Relaxed surfaces of NdPt5 (P6/mmm)

Miller indices refer to the conventional cell with roughly a = 5.3 Å, c = 4.4 Å. A slab's termination, or an adsorbate's site, needn't be the most stable one. Unless it was free, the lattice is the bulk crystal's, which may come from another functional.

A (0001) slab (2 Nd and 10 Pt atoms), relaxed in RPBE with the first 6 atoms held:
12
Lattice="5.4446 0 0 -2.7223 4.7152 0 0 0 22.2367" pbc="T T F"
Pt 2.722 0 9.999
Pt -1.361 2.358 9.999
Pt 1.361 2.358 9.999
Nd 0 0 12.238
Pt 2.722 1.572 12.238
Pt 0 3.143 12.238
Pt 2.722 1.572 7.729
Pt 0 3.143 7.729
Nd 0 0 8.112
Pt 2.722 0 14.418
Pt -1.361 2.358 14.418
Pt 1.361 2.358 14.418

A (0001) slab (2 Nd and 10 Pt atoms), relaxed in RPBE with the first 6 atoms held:
12
Lattice="5.4446 0 0 -2.7223 4.7152 0 0 0 22.2367" pbc="T T F"
Pt 2.722 0 6.569
Pt -1.361 2.358 6.569
Pt 1.361 2.358 6.569
Nd 0 0 8.749
Pt 2.722 1.572 8.749
Pt 0 3.143 8.749
Pt 2.722 0 10.959
Pt -1.361 2.358 10.959
Pt 1.361 2.358 10.959
Nd 0 0 12.859
Pt 2.722 1.572 13.231
Pt 0 3.143 13.231

A (0001) slab with O added as an adsorbate (6 Nd, 1 O and 30 Pt atoms), relaxed in RPBE with the first 18 atoms held:
37
Lattice="0 9.4304 0 -8.1669 4.7152 0 0 0 22.2367" pbc="T T F"
Pt -4.083 2.358 6.569
Pt -1.361 2.358 6.569
Pt -5.445 4.715 6.569
Pt 0 4.715 6.569
Pt -6.806 7.073 6.569
Pt -4.083 7.073 6.569
Pt -1.361 7.073 6.569
Pt -2.722 9.43 6.569
Pt -6.806 11.788 6.569
Nd 0 0 8.749
Pt -2.722 1.572 8.749
Pt -5.445 3.143 8.749
Pt 0 3.143 8.749
Nd -2.722 4.715 8.749
Pt -5.445 6.287 8.749
Pt 0 6.287 8.749
Pt -2.722 7.859 8.749
Nd -5.445 9.43 8.749
Pt -4.072 2.378 10.924
Pt -6.814 7.059 10.917
Pt -1.361 2.329 10.993
Pt -5.47 4.701 10.993
Pt -0.039 4.69 10.985
Pt -4.086 7.027 10.985
Pt -1.388 7.026 10.956
Pt -2.725 9.408 10.953
Pt -6.824 11.775 10.953
Nd -5.437 9.444 12.82
Nd -2.731 4.7 12.868
Nd -8.139 4.763 13.029
Pt -0.022 6.286 13.232
Pt -5.45 6.404 13.24
Pt -2.712 7.839 13.232
Pt -8.063 7.913 13.24
Pt -2.875 10.948 13.224
Pt -5.415 12.414 13.224
O -7.226 6.345 14.407

A (0001) slab with O added as an adsorbate (6 Nd, 1 O and 30 Pt atoms), relaxed in RPBE with the first 18 atoms held:
37
Lattice="0 9.4304 0 -8.1669 4.7152 0 0 0 22.2367" pbc="T T F"
Pt -4.083 2.358 6.569
Pt -1.361 2.358 6.569
Pt -5.445 4.715 6.569
Pt 0 4.715 6.569
Pt -6.806 7.073 6.569
Pt -4.083 7.073 6.569
Pt -1.361 7.073 6.569
Pt -2.722 9.43 6.569
Pt -6.806 11.788 6.569
Nd 0 0 8.749
Pt -2.722 1.572 8.749
Pt -5.445 3.143 8.749
Pt 0 3.143 8.749
Nd -2.722 4.715 8.749
Pt -5.445 6.287 8.749
Pt 0 6.287 8.749
Pt -2.722 7.859 8.749
Nd -5.445 9.43 8.749
Pt -4.077 2.378 10.93
Pt -4.09 7.094 10.93
Pt -1.353 2.351 10.998
Pt -5.493 4.713 10.961
Pt 0 4.693 10.95
Pt -1.365 7.044 10.953
Pt -6.814 7.066 10.998
Pt -2.674 9.428 10.961
Pt -6.802 11.759 10.953
Nd -2.724 4.709 12.839
Nd -5.443 9.424 12.839
Nd 0 0.139 13.037
Pt 0 6.216 13.208
Pt -5.222 6.259 13.22
Pt -2.731 7.819 13.219
Pt -2.944 10.974 13.22
Pt -5.436 12.534 13.219
Pt 0 3.45 13.375
O 0 1.812 14.458

A (0001) slab (6 Nd and 30 Pt atoms), relaxed in RPBE with the first 18 atoms held:
36
Lattice="0 9.4304 0 -8.1669 4.7152 0 0 0 22.2367" pbc="T T F"
Pt -4.083 2.358 6.569
Pt -1.361 2.358 6.569
Pt -5.445 4.715 6.569
Pt 0 4.715 6.569
Pt -6.806 7.073 6.569
Pt -4.083 7.073 6.569
Pt -1.361 7.073 6.569
Pt -2.722 9.43 6.569
Pt -6.806 11.788 6.569
Nd 0 0 8.749
Pt -2.722 1.572 8.749
Pt -5.445 3.143 8.749
Pt 0 3.143 8.749
Nd -2.722 4.715 8.749
Pt -5.445 6.287 8.749
Pt 0 6.287 8.749
Pt -2.722 7.859 8.749
Nd -5.445 9.43 8.749
Pt -4.082 2.361 10.945
Pt -6.807 7.071 10.949
Pt -1.361 2.357 10.964
Pt -5.445 4.715 10.964
Pt -0.001 4.714 10.962
Pt -4.084 7.072 10.962
Pt -1.362 7.072 10.951
Pt -2.721 9.43 10.965
Pt -6.807 11.788 10.965
Nd 0 0.001 12.864
Nd -2.723 4.715 12.863
Nd -5.446 9.429 12.865
Pt -5.471 6.305 13.228
Pt -0.024 6.298 13.228
Pt -8.138 7.846 13.228
Pt -2.7 7.843 13.228
Pt -2.757 11.018 13.223
Pt -5.414 12.552 13.223
